Relaxed surfaces of MnPCa2F4BaH (R-3m)

Miller indices refer to the conventional cell with roughly a = 4.1 Å, c = 71.0 Å. A slab's termination, or an adsorbate's site, needn't be the most stable one. Unless it was free, the lattice is the bulk crystal's, which may come from another functional.

A (01-18) slab (16 Ba, 32 Ca, 64 F, 16 H, 16 Mn and 16 P atoms), relaxed in r2SCAN:
160
Lattice="8.1166 0 0 0 25.4402 0 0 0 27.951" pbc="T T F"
H 4.049 12.854 7.706
H 8.107 12.854 7.706
F 2.021 8.692 8.179
F 6.079 8.692 8.179
F 2.018 17.031 8.264
F 6.076 17.031 8.264
F 4.05 5.595 8.391
F 8.109 5.595 8.391
Ba 2.02 11.35 8.543
Ba 6.078 11.35 8.543
Mn 0.006 0.044 8.585
Mn 4.065 0.044 8.585
Ba 4.048 15.523 8.779
Ba 8.106 15.523 8.779
F 4.042 20.066 8.751
F 8.1 20.066 8.751
Ca 2.022 4.539 9.038
Ca 6.081 4.539 9.038
P 2.032 24.312 9.011
P 6.09 24.312 9.011
Ca 4.048 7.735 9.095
Ca 8.107 7.735 9.095
P 4.051 2.373 9.239
P 8.11 2.373 9.239
Ca 2.017 18.953 9.499
Ca 6.075 18.953 9.499
F 4.049 10.037 9.571
F 8.107 10.037 9.571
H 2.019 14.042 9.587
H 6.077 14.042 9.587
Ca 4.044 22.166 9.585
Ca 8.102 22.166 9.585
F 2.021 6.664 9.92
F 6.079 6.664 9.92
Mn 1.986 1.274 10.022
Mn 6.044 1.274 10.022
F 4.047 17.833 10.187
F 8.105 17.833 10.187
F 2.012 21.077 10.331
F 6.07 21.077 10.331
H 2.02 11.53 11.174
H 6.078 11.53 11.174
F 2.018 4.382 11.405
F 6.076 4.382 11.405
F 4.049 7.629 11.408
F 8.108 7.629 11.408
F 4.048 15.458 11.454
F 8.107 15.458 11.454
Mn 1.99 24.24 11.479
Mn 6.048 24.24 11.479
F 2.019 18.749 11.811
F 6.077 18.749 11.811
Ca 4.046 3.219 12.107
Ca 8.105 3.219 12.107
Ba 4.049 10.142 12.178
Ba 8.107 10.142 12.178
Ba 2.019 14.047 12.239
Ba 6.077 14.047 12.239
Ca 2.019 6.532 12.261
Ca 6.077 6.532 12.261
P 4.035 23.091 12.299
P 8.094 23.091 12.299
P 2.023 1.066 12.462
P 6.081 1.066 12.462
Ca 4.048 17.6 12.536
Ca 8.106 17.6 12.536
Ca 2.016 20.918 12.704
Ca 6.075 20.918 12.704
F 4.048 5.415 13.015
F 8.106 5.415 13.015
F 2.02 8.741 13.06
F 6.078 8.741 13.06
H 4.048 12.635 13.132
H 8.107 12.635 13.132
Mn 0.011 25.369 13.227
Mn 4.07 25.369 13.227
F 2.019 16.498 13.304
F 6.077 16.498 13.304
F 4.049 19.748 13.408
F 8.107 19.748 13.408
F 4.049 3.1 14.543
F 8.107 3.1 14.543
F 2.019 6.35 14.647
F 6.077 6.35 14.647
Mn 0.011 22.92 14.724
Mn 4.07 22.92 14.724
H 4.048 10.214 14.819
H 8.107 10.214 14.819
F 2.02 14.107 14.891
F 6.078 14.107 14.891
F 4.048 17.433 14.936
F 8.106 17.433 14.936
Ca 2.016 1.931 15.247
Ca 6.075 1.931 15.247
Ca 4.048 5.248 15.415
Ca 8.106 5.248 15.415
P 2.023 21.783 15.489
P 6.081 21.783 15.489
Ba 2.019 8.801 15.712
Ba 6.077 8.801 15.712
Ca 2.019 16.317 15.69
Ca 6.077 16.317 15.69
P 4.035 25.198 15.652
P 8.094 25.198 15.652
Ba 4.049 12.707 15.773
Ba 8.107 12.707 15.773
Ca 4.046 19.629 15.844
Ca 8.105 19.629 15.844
F 2.019 4.1 16.14
F 6.077 4.1 16.14
F 4.048 7.391 16.497
F 8.107 7.391 16.497
F 4.049 15.22 16.543
F 8.108 15.22 16.543
F 2.018 18.467 16.546
F 6.076 18.467 16.546
Mn 1.99 24.048 16.472
Mn 6.048 24.048 16.472
H 2.02 11.319 16.777
H 6.078 11.319 16.777
F 2.012 1.772 17.62
F 6.07 1.772 17.62
F 4.047 5.016 17.764
F 8.105 5.016 17.764
Mn 1.986 21.575 17.929
Mn 6.044 21.575 17.929
F 2.021 16.185 18.031
F 6.079 16.185 18.031
Ca 4.044 0.683 18.366
Ca 8.102 0.683 18.366
H 2.019 8.807 18.364
H 6.077 8.807 18.364
F 4.049 12.812 18.38
F 8.107 12.812 18.38
Ca 2.017 3.895 18.453
Ca 6.075 3.895 18.453
P 4.051 20.476 18.712
P 8.11 20.476 18.712
Ca 4.048 15.113 18.856
Ca 8.107 15.113 18.856
Ca 2.022 18.31 18.913
Ca 6.081 18.31 18.913
P 2.032 23.976 18.94
P 6.09 23.976 18.94
F 4.042 2.782 19.2
F 8.1 2.782 19.2
Ba 4.048 7.325 19.172
Ba 8.106 7.325 19.172
Ba 2.02 11.498 19.408
Ba 6.078 11.498 19.408
Mn 0.006 22.805 19.366
Mn 4.065 22.805 19.366
F 4.05 17.253 19.56
F 8.109 17.253 19.56
F 2.018 5.817 19.687
F 6.076 5.817 19.687
F 2.021 14.157 19.772
F 6.079 14.157 19.772
H 4.049 9.994 20.245
H 8.107 9.994 20.245

A (0001) slab (8 Ba, 16 Ca, 32 F, 8 H, 8 Mn and 8 P atoms), relaxed in r2SCAN:
80
Lattice="7.0407 0 0 0 8.1166 0 0 0 37.7955" pbc="T T F"
H 7.03 0 7.963
H 3.51 2.029 7.963
H 7.03 4.058 7.963
H 3.51 6.088 7.963
Ba 2.335 0 9.012
Ba 5.855 2.029 9.012
Ba 2.335 4.058 9.012
Ba 5.855 6.087 9.012
F 4.68 0 10.093
F 1.159 2.029 10.093
F 4.68 4.058 10.093
F 1.159 6.088 10.093
F 2.334 0.001 11.688
F 5.855 2.029 11.688
F 2.334 4.059 11.688
F 5.855 6.087 11.688
Ca 4.682 0 12.406
Ca 1.162 2.029 12.406
Ca 4.682 4.059 12.406
Ca 1.162 6.087 12.406
F 3.509 2.03 13.132
F 7.029 4.057 13.132
F 3.509 6.089 13.132
F 7.029 8.115 13.132
F 4.684 0.003 14.676
F 1.163 2.026 14.676
F 4.684 4.061 14.676
F 1.163 6.084 14.676
Ca 7.031 -0.001 15.443
Ca 3.51 2.03 15.443
Ca 7.031 4.058 15.443
Ca 3.51 6.088 15.443
P 5.861 2.037 17.282
P 2.34 4.051 17.282
P 5.861 6.095 17.282
P 2.34 8.109 17.282
Mn 4.678 0.027 18.041
Mn 1.158 2.002 18.041
Mn 4.678 4.085 18.041
Mn 1.158 6.061 18.041
Mn 2.362 0.027 19.755
Mn 5.883 2.002 19.755
Mn 2.362 4.085 19.755
Mn 5.883 6.061 19.755
P 1.18 2.037 20.513
P 4.7 4.051 20.513
P 1.18 6.095 20.513
P 4.7 8.109 20.513
Ca 0.01 -0.001 22.353
Ca 3.53 2.03 22.353
Ca 0.01 4.058 22.353
Ca 3.53 6.088 22.353
F 2.357 0.003 23.119
F 5.877 2.026 23.119
F 2.357 4.061 23.119
F 5.877 6.084 23.119
F 3.532 2.03 24.664
F 0.012 4.057 24.664
F 3.532 6.089 24.664
F 0.012 8.115 24.664
Ca 2.359 0 25.389
Ca 5.879 2.029 25.389
Ca 2.359 4.059 25.389
Ca 5.879 6.087 25.389
F 4.706 0.001 26.108
F 1.186 2.029 26.108
F 4.706 4.059 26.108
F 1.186 6.087 26.108
F 2.361 0 27.703
F 5.881 2.029 27.703
F 2.361 4.058 27.703
F 5.881 6.088 27.703
Ba 4.706 0 28.784
Ba 1.186 2.029 28.784
Ba 4.706 4.058 28.784
Ba 1.186 6.087 28.784
H 0.011 0 29.833
H 3.531 2.029 29.833
H 0.011 4.058 29.833
H 3.531 6.088 29.833

A (01-12) slab (16 Ba, 32 Ca, 64 F, 16 H, 16 Mn and 16 P atoms), relaxed in r2SCAN:
160
Lattice="8.1166 0 0 0 23.7679 0 0 0 29.5528" pbc="T T F"
H 4.062 10.005 6.369
H 0.004 10.514 6.888
Ba 2.031 9.217 7.552
Ba 6.093 9.216 7.551
F 2.028 6.692 8.081
F 6.097 6.691 8.08
P 4.019 21.847 8.417
P 8.078 21.846 8.417
Mn 1.948 23.03 8.964
Mn 6.007 23.03 8.963
F 0.004 8.412 9.097
F 4.062 8.452 9.089
F 0.006 3.922 9.226
F 4.064 3.934 9.224
F 2.025 17.663 9.244
F 6.084 17.663 9.243
Ca 0.005 6.149 9.294
Ca 4.063 6.164 9.284
Ca 2.022 19.908 9.418
Ca 6.08 19.908 9.418
F 4.055 14.688 9.606
F 8.115 14.697 9.616
H 2.06 10.643 9.958
H 6.061 10.643 9.956
Ca 2.039 3.134 10.116
Ca 6.093 3.134 10.116
Ca 4.054 16.852 10.272
Ca 8.113 16.856 10.273
F 2.035 5.412 10.375
F 6.091 5.412 10.376
Ba 2.024 13.434 10.512
Ba 6.088 13.435 10.51
F 4.055 19.083 10.51
F 8.113 19.086 10.511
Mn 0.013 22.4 10.781
Mn 4.072 22.4 10.78
P 0.01 1.099 10.868
P 4.068 1.1 10.867
F 2.028 15.974 11.265
F 6.082 15.975 11.264
Ba 0.002 9.512 11.416
Ba 4.061 9.51 11.439
F 0.004 6.814 11.516
F 4.062 6.821 11.508
H 4.057 12.222 11.728
H 8.114 12.215 11.723
P 2.036 21.574 11.813
P 6.094 21.574 11.813
Mn 1.999 0.286 11.97
Mn 6.057 0.286 11.97
F 2.034 3.672 12.419
F 6.093 3.672 12.42
Ca 2.032 6.014 12.608
Ca 6.093 6.014 12.609
F 4.055 17.268 12.577
F 8.113 17.268 12.576
F 2.027 8.399 12.674
F 6.096 8.4 12.676
Ca 0 19.6 12.798
Ca 4.058 19.599 12.798
F 2.026 14.038 13.144
F 6.086 14.04 13.141
Ca 0.002 2.774 13.405
Ca 4.061 2.775 13.405
F 0.004 5.128 13.647
F 4.062 5.131 13.643
Ca 2.026 16.388 13.576
Ca 6.084 16.389 13.575
F 2.025 18.697 13.797
F 6.084 18.699 13.795
H 0.002 10.257 13.979
H 4.06 10.256 13.991
Mn 2.004 22.123 14.154
Mn 6.062 22.123 14.154
P 2.035 0.809 14.345
P 6.093 0.809 14.345
Ba 4.058 12.919 14.325
Ba 8.113 12.917 14.324
F 4.055 15.541 14.642
F 8.113 15.541 14.642
F 2.033 6.506 14.91
F 6.091 6.506 14.911
Ba 2.029 9.128 15.228
Ba 6.091 9.13 15.229
P 4.052 21.238 15.208
P 8.111 21.238 15.208
Mn 0.025 23.693 15.399
Mn 4.084 23.693 15.399
H 2.027 11.791 15.562
H 6.086 11.79 15.573
F 0.004 3.349 15.758
F 4.063 3.35 15.756
F 2.025 16.916 15.91
F 6.083 16.92 15.906
Ca 0.003 5.658 15.978
Ca 4.061 5.659 15.977
Ca 2.027 19.272 16.148
Ca 6.085 19.273 16.148
F 0.001 8.007 16.412
F 4.062 8.009 16.409
Ca 2.03 2.448 16.755
Ca 6.088 2.447 16.754
F 4.061 13.648 16.878
F 8.108 13.648 16.877
Ca 4.056 16.033 16.945
Ca 8.111 16.033 16.944
F 2.033 4.779 16.975
F 6.091 4.78 16.976
F 4.053 18.375 17.133
F 8.111 18.375 17.133
Mn 0.03 21.762 17.583
Mn 4.088 21.762 17.583
P 4.051 0.474 17.74
P 8.11 0.473 17.74
H 2.03 9.825 17.825
H 6.09 9.832 17.83
F 2.025 15.227 18.045
F 6.084 15.233 18.036
Ba 2.026 12.537 18.114
Ba 6.085 12.535 18.136
F 0.006 6.073 18.289
F 4.059 6.073 18.288
P 2.019 20.947 18.686
P 6.077 20.948 18.685
Mn 2.016 23.415 18.772
Mn 6.074 23.416 18.772
F 2.032 2.964 19.042
F 6.091 2.961 19.042
Ba -0.001 8.613 19.043
Ba 4.063 8.613 19.04
F 4.053 16.636 19.177
F 8.113 16.636 19.177
Ca 2.033 5.195 19.281
Ca 6.091 5.191 19.28
Ca 4.048 18.914 19.437
Ca 8.111 18.914 19.437
H 0.026 11.404 19.596
H 4.028 11.404 19.595
F 2.032 7.359 19.947
F 6.089 7.35 19.937
Ca 0.008 2.139 20.134
Ca 4.065 2.139 20.134
F 0.004 4.384 20.31
F 4.062 4.384 20.309
Ca 2.024 15.883 20.269
Ca 6.083 15.898 20.258
F 2.023 18.113 20.329
F 6.082 18.125 20.327
F 2.025 13.595 20.463
F 6.084 13.635 20.456
Mn 0.08 22.785 20.589
Mn 4.139 22.785 20.589
P 2.068 0.201 21.136
P 6.126 0.201 21.136
F 4.059 15.355 21.472
F 8.107 15.356 21.472
Ba 4.056 12.831 22.001
Ba 8.111 12.831 22.002
H 6.084 11.533 22.665
H 2.025 12.042 23.184
